Relaxed point defects in Bi2ZnO5 (Pbca)

Each is one defect in a periodic cell, named by the atoms that it adds and removes. Nearby atoms may have rearranged, and its site needn't be the most stable one. Unless it was free, the lattice is the bulk crystal's, which may come from another functional.

Ni in place of one Zn atom (Bi32NiO80Zn15, atomic moments summing to 1.9 μB), loosely relaxed in r2SCAN:
128
Lattice="-11.0477 0 0 -5.5238 0 10.0738 0 16.0292 0" pbc="T T T"
O -10.139 13.789 0.035
O -9.237 5.788 0.05
O -3.726 5.776 0.07
O -4.594 13.814 0.053
O -6.545 7.159 0.158
O -1.02 7.169 0.155
O -7.31 15.139 0.179
O -1.801 15.197 0.151
Bi -7.681 0.99 1.18
Bi -2.158 1.02 1.158
Bi -11.671 9.03 1.172
Bi -6.146 9.023 1.173
Bi -10.408 4 1.343
Bi -4.886 4.012 1.372
Zn -7.991 6.387 1.437
Zn -2.462 6.388 1.424
Bi -8.921 12.019 1.361
Bi -3.396 12.019 1.362
Zn -11.374 14.409 1.408
Zn -5.834 14.397 1.446
O -2.92 2.849 1.906
O -8.429 2.857 1.887
O -10.892 10.861 1.913
O -5.37 10.855 1.911
O -11.533 0.166 2.219
O -7.812 8.176 2.244
O -2.285 8.172 2.24
O -6.01 0.146 2.256
O -12.061 5.249 2.261
O -6.534 5.252 2.279
O -7.271 13.249 2.281
O -1.75 13.265 2.273
O -8.768 0.159 2.798
O -3.235 0.167 2.79
O -9.303 5.242 2.763
O -3.778 5.238 2.776
O -10.572 8.177 2.785
O -5.045 8.168 2.79
O -10.032 13.262 2.772
O -4.507 13.256 2.778
O -11.203 2.846 3.098
O -5.679 2.833 3.119
O -8.132 10.854 3.111
O -2.601 10.851 3.108
Zn -10.752 6.389 3.593
Zn -5.234 6.388 3.615
Zn -8.587 14.403 3.621
Zn -3.055 14.404 3.623
Bi -7.658 3.987 3.666
Bi -2.115 3.998 3.667
Bi -11.676 12.014 3.674
Bi -6.157 11.999 3.681
Bi -10.442 1.014 3.838
Bi -4.901 1.005 3.86
Bi -8.911 9.031 3.861
Bi -3.378 9.023 3.858
O -9.308 7.171 4.874
O -3.773 7.157 4.876
O -10.037 15.204 4.88
O -4.502 15.182 4.887
O -11.998 5.782 4.973
O -6.477 5.778 4.99
O -12.825 13.804 4.992
O -7.332 13.789 4.987
O -9.252 2.221 5.06
O -3.745 2.215 5.121
O -10.078 10.235 5.105
O -4.553 10.231 5.094
O -6.567 0.822 5.174
O -12.098 0.865 5.179
O -12.772 8.848 5.193
O -7.248 8.849 5.187
Bi -13.167 6.991 6.217
Bi -7.654 6.995 6.213
Bi -11.684 15.048 6.227
Bi -6.161 15.006 6.217
Zn -7.983 1.623 6.437
Bi -10.404 4.01 6.371
Bi -4.864 4.023 6.386
Bi -14.444 12.036 6.386
Bi -8.921 12.052 6.414
Zn -13.504 1.637 6.491
Zn -11.339 9.641 6.476
Zn -5.818 9.642 6.468
O -8.446 5.168 6.944
O -13.923 5.159 6.969
O -5.372 13.186 6.959
O -10.849 13.289 7.059
O -6.51 2.774 7.275
O -11.515 7.856 7.293
O -5.994 7.857 7.286
O -12.781 10.811 7.284
O -7.28 10.796 7.289
O -13.374 15.859 7.272
O -7.839 15.861 7.258
O -12.005 2.741 7.36
O -9.253 2.75 7.757
O -14.796 2.775 7.808
O -8.75 7.845 7.831
O -14.275 7.851 7.819
O -10.04 10.804 7.824
O -4.509 10.782 7.799
O -5.075 15.871 7.826
O -10.583 15.993 7.802
O -5.664 5.176 8.148
O -11.18 5.162 8.151
O -13.676 13.179 8.16
O -8.125 13.199 8.162
Zn -5.215 1.633 8.635
Zn -14.103 9.641 8.629
Zn -8.587 9.639 8.634
Ni -10.694 1.706 8.658
Bi -13.159 4.01 8.739
Bi -7.624 4.01 8.7
Bi -11.692 12.041 8.738
Bi -6.158 12.034 8.717
Bi -10.413 6.99 8.898
Bi -4.889 7 8.893
Bi -14.464 15.003 8.895
Bi -8.966 15.022 8.867
O -14.869 0.822 9.922
O -9.349 0.882 9.888
O -10.008 8.843 9.922
O -15.534 8.855 9.918
O -12.045 2.121 9.963
O -6.499 2.222 9.994
O -12.838 10.227 9.999
O -7.32 10.231 10.005

Ni in place of one Zn atom (Bi32NiO80Zn15, charge +2, atomic moments summing to 1.9 μB), loosely relaxed in r2SCAN:
128
Lattice="-11.0477 0 0 -5.5238 0 10.0738 0 16.0292 0" pbc="T T T"
O -10.172 13.822 0.049
O -4.616 13.822 0.046
O -3.716 5.768 0.057
O -1.003 7.145 0.158
O -6.546 7.16 0.155
O -7.296 15.163 0.162
O -1.888 15.243 0.159
Bi -7.676 0.977 1.178
Bi -2.184 1.046 1.161
Bi -11.659 9.02 1.167
Bi -6.14 9.025 1.177
Bi -10.407 4.008 1.339
Bi -4.883 4.045 1.383
Zn -7.985 6.393 1.416
Zn -2.458 6.393 1.421
Bi -8.923 12.028 1.368
Bi -3.392 12.011 1.355
Zn -11.389 14.437 1.434
Zn -5.832 14.401 1.455
O -8.321 2.893 1.781
O -2.914 2.874 1.89
O -10.889 10.859 1.897
O -5.375 10.863 1.903
O -11.557 0.205 2.224
O -7.808 8.175 2.233
O -2.274 8.169 2.235
O -6.02 0.166 2.255
O -12.049 5.245 2.257
O -6.519 5.281 2.298
O -7.28 13.271 2.29
O -1.753 13.272 2.267
O -9.282 5.244 2.727
O -8.781 0.194 2.816
O -3.278 0.175 2.763
O -3.76 5.255 2.778
O -10.564 8.173 2.784
O -5.036 8.168 2.792
O -10.039 13.276 2.77
O -4.514 13.258 2.76
O -11.151 2.881 3.125
O -5.656 2.863 3.148
O -2.596 10.844 3.095
O -8.129 10.853 3.102
Zn -10.737 6.385 3.585
Zn -5.229 6.4 3.635
Zn -8.596 14.412 3.626
Zn -3.069 14.405 3.599
Bi -7.635 4.008 3.661
Bi -2.113 4.017 3.67
Bi -11.674 11.999 3.655
Bi -6.162 12.002 3.677
Bi -10.459 1.035 3.866
Bi -4.913 1.022 3.881
Bi -8.901 9.025 3.853
Bi -3.366 9.015 3.855
O -9.305 7.145 4.862
O -3.759 7.137 4.876
O -10.057 15.217 4.882
O -4.503 15.194 4.878
O -6.485 5.745 5
O -11.961 5.75 4.986
O -12.844 13.792 4.983
O -7.345 13.793 4.997
O -3.749 2.229 5.139
O -10.058 10.227 5.107
O -4.546 10.218 5.084
O -6.58 0.823 5.192
O -12.139 0.888 5.181
O -9.295 2.244 5.153
O -12.759 8.832 5.187
O -7.245 8.819 5.18
Bi -13.156 6.983 6.204
Bi -7.671 6.978 6.203
Bi -6.164 14.995 6.222
Bi -11.727 15.058 6.193
Zn -7.981 1.62 6.44
Bi -10.418 4.027 6.391
Bi -4.865 4.004 6.382
Zn -5.821 9.62 6.447
Bi -14.453 12.015 6.381
Bi -8.914 12.043 6.42
Zn -13.541 1.612 6.516
Zn -11.335 9.636 6.463
O -13.882 5.106 6.948
O -8.475 5.104 6.933
O -5.365 13.188 6.969
O -10.786 13.443 7.169
O -6.547 2.767 7.287
O -11.497 7.834 7.277
O -5.987 7.82 7.265
O -12.77 10.817 7.268
O -7.282 10.785 7.274
O -13.378 15.847 7.284
O -7.863 15.862 7.266
O -11.927 2.612 7.458
O -10.602 0.074 7.77
O -14.788 2.772 7.813
O -14.264 7.822 7.818
O -8.737 7.813 7.839
O -4.51 10.75 7.783
O -10.048 10.812 7.821
O -5.08 15.884 7.823
O -9.335 2.722 7.886
O -11.206 5.137 8.18
O -5.665 5.146 8.169
O -13.689 13.164 8.179
O -8.106 13.184 8.181
Zn -5.234 1.628 8.637
Ni -10.706 1.703 8.641
Zn -14.099 9.628 8.623
Zn -8.593 9.633 8.627
Bi -7.59 4.05 8.722
Bi -6.145 11.998 8.718
Bi -13.179 4.041 8.762
Bi -11.705 12.017 8.755
Bi -9.009 14.987 8.821
Bi -10.419 6.991 8.905
Bi -4.89 6.996 8.893
Bi -14.485 14.991 8.89
O -9.467 0.888 9.819
O -14.829 0.86 9.892
O -11.903 2.151 9.949
O -15.516 8.832 9.915
O -10.005 8.839 9.915
O -6.518 2.233 9.983
O -12.825 10.222 9.981
O -7.308 10.21 9.988
O -14.714 5.744 10.067

Ni in place of one Zn atom (Bi32NiO80Zn15, charge +1, atomic moments summing to 2.9 μB), loosely relaxed in r2SCAN:
128
Lattice="-11.0477 0 0 -5.5238 0 10.0738 0 16.0292 0" pbc="T T T"
O -9.227 5.769 0.03
O -4.588 13.814 0.043
O -3.729 5.778 0.059
O -10.118 13.806 0.058
O -6.554 7.168 0.154
O -1.02 7.159 0.153
O -7.272 15.165 0.156
O -1.781 15.206 0.16
Bi -7.653 0.988 1.169
Bi -2.157 1.024 1.163
Bi -11.67 9.022 1.172
Bi -6.151 9.026 1.177
Bi -10.407 4.005 1.344
Bi -4.882 4.024 1.372
Zn -7.987 6.389 1.42
Zn -2.464 6.389 1.423
Bi -8.916 12.017 1.368
Bi -3.392 12.002 1.362
Zn -11.362 14.414 1.434
Zn -5.821 14.397 1.443
O -8.354 2.872 1.822
O -2.912 2.852 1.905
O -10.888 10.854 1.908
O -5.373 10.856 1.911
O -11.53 0.179 2.234
O -5.993 0.161 2.241
O -7.814 8.172 2.243
O -2.284 8.168 2.24
O -12.055 5.241 2.257
O -6.524 5.263 2.283
O -7.273 13.265 2.279
O -1.747 13.254 2.264
O -9.288 5.239 2.749
O -8.756 0.182 2.811
O -3.244 0.163 2.778
O -3.769 5.242 2.775
O -10.571 8.172 2.788
O -5.045 8.164 2.786
O -10.033 13.264 2.776
O -4.508 13.257 2.764
O -5.668 2.841 3.121
O -11.162 2.861 3.122
O -2.602 10.845 3.105
O -8.127 10.852 3.116
Zn -10.746 6.384 3.593
Zn -5.234 6.391 3.623
Zn -8.587 14.408 3.62
Zn -3.058 14.401 3.601
Bi -7.64 4.002 3.662
Bi -2.118 4 3.669
Bi -11.674 11.997 3.663
Bi -6.157 12.003 3.674
Bi -10.436 1.022 3.864
Bi -4.894 1.015 3.867
Bi -8.908 9.025 3.862
Bi -3.382 9.017 3.855
O -9.312 7.154 4.874
O -3.777 7.152 4.877
O -10.031 15.207 4.895
O -4.491 15.187 4.881
O -11.987 5.769 4.986
O -6.492 5.761 4.991
O -12.84 13.789 4.977
O -7.331 13.797 4.988
O -9.284 2.23 5.142
O -3.738 2.232 5.112
O -10.07 10.235 5.109
O -4.56 10.23 5.084
O -6.559 0.828 5.183
O -12.122 0.853 5.164
O -12.778 8.845 5.192
O -7.252 8.832 5.19
Bi -13.173 6.99 6.213
Bi -7.668 6.984 6.215
Bi -11.712 15.043 6.197
Bi -6.153 15.006 6.214
Zn -7.979 1.621 6.438
Bi -10.439 4.035 6.389
Bi -4.892 4.01 6.396
Bi -14.448 12.019 6.385
Bi -8.916 12.048 6.412
Zn -13.528 1.628 6.484
Zn -11.342 9.642 6.466
Zn -5.823 9.629 6.455
O -13.948 5.145 6.951
O -8.465 5.143 6.963
O -5.363 13.191 6.963
O -10.83 13.349 7.092
O -12.024 2.716 7.333
O -6.573 2.767 7.297
O -5.994 7.838 7.277
O -11.516 7.856 7.284
O -12.779 10.811 7.283
O -7.279 10.793 7.285
O -13.36 15.864 7.282
O -7.844 15.866 7.265
O -10.588 0.01 7.801
O -14.831 2.769 7.813
O -14.276 7.843 7.823
O -8.754 7.839 7.832
O -10.041 10.816 7.821
O -4.51 10.766 7.792
O -5.07 15.875 7.829
O -9.371 2.773 7.89
O -11.224 5.175 8.152
O -5.684 5.158 8.167
O -13.672 13.181 8.154
O -8.106 13.198 8.167
Zn -5.235 1.624 8.649
Ni -10.704 1.651 8.609
Zn -14.103 9.637 8.634
Zn -8.592 9.64 8.635
Bi -13.175 4.009 8.709
Bi -7.625 4.041 8.729
Bi -11.697 12.035 8.74
Bi -6.145 12.012 8.715
Bi -10.425 6.999 8.899
Bi -4.893 6.997 8.893
Bi -14.459 15 8.893
Bi -8.938 15.014 8.878
O -14.828 0.843 9.91
O -9.359 0.863 9.873
O -11.957 2.138 9.903
O -15.533 8.845 9.917
O -10.017 8.852 9.916
O -6.492 2.233 10.01
O -12.84 10.234 10
O -7.317 10.227 10.001
